Relaxed structures from a DFT study of CHCHCHCC adsorbed on Al-terminated Al3Ta(110)

They can include metastable forms and reference structures, such as a clean host or a free molecule. Learned potentials proposed many of the starting structures, and made any amorphous part.

A slab (Al66C5H3Ta18), relaxed in rev-vdW-DF2 with the first 48 atoms held:
92
Lattice="10.8783 0 0 -2.7196 12.8247 0 0 0 25" pbc="T T F"
Al 1.36 2.138 6
Al 4.079 2.138 6
Al 6.799 2.138 6
Al 9.518 2.138 6
Al -1.36 6.412 6
Al 1.36 6.412 6
Al 4.079 6.412 6
Al 6.799 6.412 6
Al -1.36 10.687 6
Al 1.36 10.687 6
Al 4.079 10.687 6
Al 6.799 10.687 6
Al 0 0 7.36
Ta 2.72 0 7.36
Al 5.439 0 7.36
Ta 8.159 0 7.36
Ta 0 4.275 7.36
Al 2.72 4.275 7.36
Ta 5.439 4.275 7.36
Al 8.159 4.275 7.36
Al 0 8.55 7.36
Ta 2.72 8.55 7.36
Al 5.439 8.55 7.36
Ta 8.159 8.55 7.36
Al 1.36 2.138 8.72
Al 4.079 2.138 8.72
Al 6.799 2.138 8.72
Al 9.518 2.138 8.72
Al -1.36 6.412 8.72
Al 1.36 6.412 8.72
Al 4.079 6.412 8.72
Al 6.799 6.412 8.72
Al -1.36 10.687 8.72
Al 1.36 10.687 8.72
Al 4.079 10.687 8.72
Al 6.799 10.687 8.72
Ta 0 0 10.079
Al 2.72 0 10.079
Ta 5.439 0 10.079
Al 8.159 0 10.079
Al 0 4.275 10.079
Ta 2.72 4.275 10.079
Al 5.439 4.275 10.079
Ta 8.159 4.275 10.079
Ta 0 8.55 10.079
Al 2.72 8.55 10.079
Ta 5.439 8.55 10.079
Al 8.159 8.55 10.079
Al 1.351 2.141 11.4
Al 4.083 2.14 11.399
Al 6.805 2.143 11.405
Al 9.518 2.145 11.406
Al -1.352 6.409 11.412
Al 6.792 6.409 11.414
Al -1.352 10.689 11.409
Al 6.792 10.688 11.408
Al 1.369 6.422 11.47
Al 4.07 6.422 11.468
Al 1.366 10.675 11.454
Al 4.074 10.674 11.451
Ta 2.712 0.038 12.775
Ta 8.169 0.019 12.765
Ta -0.009 4.275 12.762
Ta 5.447 4.266 12.772
Ta 8.16 8.535 12.771
Al 5.443 0.046 12.914
Al 2.718 4.236 12.87
Ta 2.721 8.585 12.937
Al -0.001 0.015 12.995
Al 8.16 4.279 12.995
Al -0.021 8.562 13.017
Al 5.462 8.557 13.014
Al 9.516 2.147 14.041
Al 1.348 2.154 14.045
Al -1.409 10.689 14.048
Al 6.853 10.686 14.046
Al 4.082 2.157 14.053
Al 6.814 2.151 14.052
Al 6.811 6.393 14.055
Al 9.507 6.392 14.052
Al 1.189 10.838 14.13
Al 4.25 10.833 14.122
Al 1.353 6.328 14.185
Al 4.085 6.326 14.179
C 2.719 9.976 14.925
C 2.734 8.689 15.336
C 2.713 5.762 15.619
H 2.717 4.698 15.888
C 2.761 8.056 16.561
C 2.761 6.658 16.697
H 2.783 8.681 17.459
H 2.8 6.26 17.719

A slab (Al66C5H3Ta18), relaxed in rev-vdW-DF2 with the first 48 atoms held:
92
Lattice="10.8783 0 0 -2.7196 12.8247 0 0 0 25" pbc="T T F"
Al 1.36 2.138 6
Al 4.079 2.138 6
Al 6.799 2.138 6
Al 9.518 2.138 6
Al -1.36 6.412 6
Al 1.36 6.412 6
Al 4.079 6.412 6
Al 6.799 6.412 6
Al -1.36 10.687 6
Al 1.36 10.687 6
Al 4.079 10.687 6
Al 6.799 10.687 6
Al 0 0 7.36
Ta 2.72 0 7.36
Al 5.439 0 7.36
Ta 8.159 0 7.36
Ta 0 4.275 7.36
Al 2.72 4.275 7.36
Ta 5.439 4.275 7.36
Al 8.159 4.275 7.36
Al 0 8.55 7.36
Ta 2.72 8.55 7.36
Al 5.439 8.55 7.36
Ta 8.159 8.55 7.36
Al 1.36 2.138 8.72
Al 4.079 2.138 8.72
Al 6.799 2.138 8.72
Al 9.518 2.138 8.72
Al -1.36 6.412 8.72
Al 1.36 6.412 8.72
Al 4.079 6.412 8.72
Al 6.799 6.412 8.72
Al -1.36 10.687 8.72
Al 1.36 10.687 8.72
Al 4.079 10.687 8.72
Al 6.799 10.687 8.72
Ta 0 0 10.079
Al 2.72 0 10.079
Ta 5.439 0 10.079
Al 8.159 0 10.079
Al 0 4.275 10.079
Ta 2.72 4.275 10.079
Al 5.439 4.275 10.079
Ta 8.159 4.275 10.079
Ta 0 8.55 10.079
Al 2.72 8.55 10.079
Ta 5.439 8.55 10.079
Al 8.159 8.55 10.079
Al 1.361 2.137 11.408
Al 4.076 2.14 11.407
Al 6.794 2.136 11.405
Al 9.522 2.125 11.405
Al -1.355 6.416 11.438
Al 1.354 6.404 11.411
Al 4.067 6.404 11.408
Al -1.357 10.687 11.417
Al 1.355 10.689 11.411
Al 4.069 10.706 11.438
Al 6.803 6.394 11.459
Al 6.798 10.709 11.461
Ta 8.149 0.022 12.739
Ta 2.723 0.015 12.783
Ta 0.015 4.259 12.771
Ta 5.42 4.299 12.785
Ta 2.661 8.548 12.765
Al 5.304 8.58 12.807
Ta 8.13 8.562 12.808
Al 8.181 4.233 12.954
Al 2.711 4.271 12.993
Al -0.033 8.536 13.037
Al 2.723 12.815 13.019
Al 8.151 12.801 13.03
Al 1.36 2.126 14.043
Al 6.797 2.141 14.045
Al 9.514 2.116 14.043
Al 4.091 2.154 14.045
Al 1.333 6.413 14.049
Al 1.34 10.674 14.047
Al 4.057 6.415 14.071
Al 9.518 6.353 14.115
Al -1.337 10.72 14.071
Al 4.043 10.675 14.17
Al 6.874 6.178 14.35
C 6.717 8.428 14.293
Al 6.821 10.707 14.331
C 6.079 7.752 15.318
C 5.424 10.627 15.789
H 5.26 11.615 16.247
C 5.33 8.189 16.421
C 5.074 9.543 16.643
H 4.964 7.453 17.14
H 4.52 9.782 17.561

A slab (Al66C5H3Ta18), relaxed in rev-vdW-DF2 with the first 48 atoms held:
92
Lattice="10.8783 0 0 -2.7196 12.8247 0 0 0 25" pbc="T T F"
Al 1.36 2.138 6
Al 4.079 2.138 6
Al 6.799 2.138 6
Al 9.518 2.138 6
Al -1.36 6.412 6
Al 1.36 6.412 6
Al 4.079 6.412 6
Al 6.799 6.412 6
Al -1.36 10.687 6
Al 1.36 10.687 6
Al 4.079 10.687 6
Al 6.799 10.687 6
Al 0 0 7.36
Ta 2.72 0 7.36
Al 5.439 0 7.36
Ta 8.159 0 7.36
Ta 0 4.275 7.36
Al 2.72 4.275 7.36
Ta 5.439 4.275 7.36
Al 8.159 4.275 7.36
Al 0 8.55 7.36
Ta 2.72 8.55 7.36
Al 5.439 8.55 7.36
Ta 8.159 8.55 7.36
Al 1.36 2.138 8.72
Al 4.079 2.138 8.72
Al 6.799 2.138 8.72
Al 9.518 2.138 8.72
Al -1.36 6.412 8.72
Al 1.36 6.412 8.72
Al 4.079 6.412 8.72
Al 6.799 6.412 8.72
Al -1.36 10.687 8.72
Al 1.36 10.687 8.72
Al 4.079 10.687 8.72
Al 6.799 10.687 8.72
Ta 0 0 10.079
Al 2.72 0 10.079
Ta 5.439 0 10.079
Al 8.159 0 10.079
Al 0 4.275 10.079
Ta 2.72 4.275 10.079
Al 5.439 4.275 10.079
Ta 8.159 4.275 10.079
Ta 0 8.55 10.079
Al 2.72 8.55 10.079
Ta 5.439 8.55 10.079
Al 8.159 8.55 10.079
Al 1.36 2.142 11.408
Al 4.086 2.147 11.413
Al 6.811 2.13 11.417
Al 9.524 2.135 11.416
Al -1.351 6.4 11.418
Al 6.797 6.404 11.408
Al -1.359 10.694 11.413
Al 1.344 10.698 11.391
Al 6.805 10.695 11.395
Al 1.37 6.412 11.454
Al 4.063 6.402 11.452
Al 4.067 10.697 11.452
Ta 2.697 8.588 12.731
Ta 2.719 0.037 12.788
Ta 0.003 4.27 12.776
Ta 5.452 4.31 12.8
Ta 8.195 8.555 12.787
Ta 5.454 12.784 12.813
Al 2.715 4.277 12.908
Al 5.544 8.566 12.87
Al 0.013 0.019 12.999
Al 5.434 0.029 12.991
Al 8.177 4.256 12.987
Al 0.01 8.529 13.053
Al 6.881 6.378 14.045
Al 1.344 10.723 14
Al 6.874 10.707 14.033
Al 6.809 2.143 14.072
Al 9.513 2.129 14.055
Al 1.353 2.16 14.058
Al 4.098 2.169 14.066
Al -1.34 6.388 14.062
Al -1.327 10.704 14.053
Al 1.339 6.377 14.188
C 4.115 8.35 14.29
Al 4.079 10.803 14.335
Al 4.121 6.267 14.354
C 3.725 9.137 15.392
C 2.685 6.26 15.781
H 2.437 5.295 16.253
C 3.096 8.656 16.559
C 2.664 7.342 16.722
H 2.903 9.36 17.372
H 2.233 7.116 17.708

A slab (Al66C5H3Ta18), relaxed in rev-vdW-DF2 with the first 48 atoms held:
92
Lattice="10.8783 0 0 -2.7196 12.8247 0 0 0 25" pbc="T T F"
Al 1.36 2.138 6
Al 4.079 2.138 6
Al 6.799 2.138 6
Al 9.518 2.138 6
Al -1.36 6.412 6
Al 1.36 6.412 6
Al 4.079 6.412 6
Al 6.799 6.412 6
Al -1.36 10.687 6
Al 1.36 10.687 6
Al 4.079 10.687 6
Al 6.799 10.687 6
Al 0 0 7.36
Ta 2.72 0 7.36
Al 5.439 0 7.36
Ta 8.159 0 7.36
Ta 0 4.275 7.36
Al 2.72 4.275 7.36
Ta 5.439 4.275 7.36
Al 8.159 4.275 7.36
Al 0 8.55 7.36
Ta 2.72 8.55 7.36
Al 5.439 8.55 7.36
Ta 8.159 8.55 7.36
Al 1.36 2.138 8.72
Al 4.079 2.138 8.72
Al 6.799 2.138 8.72
Al 9.518 2.138 8.72
Al -1.36 6.412 8.72
Al 1.36 6.412 8.72
Al 4.079 6.412 8.72
Al 6.799 6.412 8.72
Al -1.36 10.687 8.72
Al 1.36 10.687 8.72
Al 4.079 10.687 8.72
Al 6.799 10.687 8.72
Ta 0 0 10.079
Al 2.72 0 10.079
Ta 5.439 0 10.079
Al 8.159 0 10.079
Al 0 4.275 10.079
Ta 2.72 4.275 10.079
Al 5.439 4.275 10.079
Ta 8.159 4.275 10.079
Ta 0 8.55 10.079
Al 2.72 8.55 10.079
Ta 5.439 8.55 10.079
Al 8.159 8.55 10.079
Al 1.346 2.144 11.449
Al 4.067 2.138 11.414
Al 6.799 2.125 11.409
Al 1.357 6.403 11.405
Al 4.069 6.407 11.405
Al 6.796 6.41 11.405
Al 9.518 6.406 11.404
Al -1.358 10.679 11.401
Al 1.37 10.685 11.413
Al 6.798 10.7 11.434
Al 9.536 2.123 11.471
Al 4.086 10.697 11.452
Ta -0.007 4.316 12.71
Ta 2.717 0.016 12.764
Ta 5.423 4.293 12.795
Ta 2.719 8.541 12.772
Ta 8.163 8.537 12.778
Al 5.428 8.499 12.916
Al -2.687 12.777 12.889
Ta 5.475 12.816 12.944
Al 5.423 0.005 13.015
Al 2.686 4.247 13.032
Al 8.158 4.287 12.996
Al 0.005 8.542 12.999
Al -1.352 6.405 14.041
Al 1.345 6.4 14.039
Al -1.312 10.694 14.049
Al 4.059 2.13 14.054
Al 6.731 2.183 14.057
Al 4.049 6.407 14.052
Al 6.804 6.406 14.052
Al 6.931 10.521 14.072
Al 3.902 10.57 14.146
Al 1.301 10.706 14.052
Al 1.337 2.084 14.179
Al 9.459 2.215 14.155
C 5.385 11.465 14.92
C 6.173 12.51 15.223
C -0.109 2.11 15.658
H 0.184 3.056 16.142
C 6.958 12.793 16.37
C 10.499 1.061 16.583
H 6.843 12.077 17.191
H 0.058 1.129 17.589
